Relaxed crystal structures

Cs2TlAsI6 (Fm-3m), relaxed in r2SCAN+rVV10:
{"group": "Fm-3m", "cell": {"a": 12.115}, "sites": [["Cs", "8c", 0.25, 0.25, 0.25], ["Tl", "4a", 0, 0, 0], ["As", "4b", 0.5, 0.5, 0.5], ["I", "24e", 0.2645, 0, 0]]}

Cs2InAsI6 (Fm-3m), relaxed in r2SCAN+rVV10:
{"group": "Fm-3m", "cell": {"a": 11.941}, "sites": [["Cs", "8c", 0.25, 0.25, 0.25], ["In", "4a", 0, 0, 0], ["As", "4b", 0.5, 0.5, 0.5], ["I", "24e", 0.2588, 0, 0]]}

Cs2InAsBr6 (Fm-3m), relaxed in r2SCAN+rVV10:
{"group": "Fm-3m", "cell": {"a": 11.183}, "sites": [["Cs", "8c", 0.25, 0.25, 0.25], ["In", "4a", 0, 0, 0], ["As", "4b", 0.5, 0.5, 0.5], ["Br", "24e", 0.261, 0, 0]]}

Tl3AsI6 (Fm-3m), relaxed in r2SCAN+rVV10:
{"group": "Fm-3m", "cell": {"a": 11.923}, "sites": [["Tl", "8c", 0.25, 0.25, 0.25], ["Tl", "4a", 0, 0, 0], ["As", "4b", 0.5, 0.5, 0.5], ["I", "24e", 0.2627, 0, 0]]}

Sr6Bi2AsN (Fm-3m), relaxed in r2SCAN+rVV10:
{"group": "Fm-3m", "cell": {"a": 10.986}, "sites": [["Bi", "8c", 0.25, 0.25, 0.25], ["N", "4a", 0, 0, 0], ["As", "4b", 0.5, 0.5, 0.5], ["Sr", "24e", 0.2348, 0, 0]]}

Ba6Bi2AsN (Fm-3m), relaxed in r2SCAN+rVV10:
{"group": "Fm-3m", "cell": {"a": 11.628}, "sites": [["Bi", "8c", 0.25, 0.25, 0.25], ["N", "4a", 0, 0, 0], ["As", "4b", 0.5, 0.5, 0.5], ["Ba", "24e", 0.235, 0, 0]]}

Ba6Pb2AsH (Fm-3m), relaxed in r2SCAN+rVV10:
{"group": "Fm-3m", "cell": {"a": 11.66}, "sites": [["Pb", "8c", 0.25, 0.25, 0.25], ["H", "4a", 0, 0, 0], ["As", "4b", 0.5, 0.5, 0.5], ["Ba", "24e", 0.2421, 0, 0]]}

Cs2InAsCl6 (Fm-3m), relaxed in r2SCAN+rVV10:
{"group": "Fm-3m", "cell": {"a": 10.728}, "sites": [["Cs", "8c", 0.25, 0.25, 0.25], ["In", "4a", 0, 0, 0], ["As", "4b", 0.5, 0.5, 0.5], ["Cl", "24e", 0.2659, 0, 0]]}

Rb2InAsCl6 (Fm-3m), relaxed in r2SCAN+rVV10:
{"group": "Fm-3m", "cell": {"a": 10.619}, "sites": [["Rb", "8c", 0.25, 0.25, 0.25], ["In", "4a", 0, 0, 0], ["As", "4b", 0.5, 0.5, 0.5], ["Cl", "24e", 0.2635, 0, 0]]}
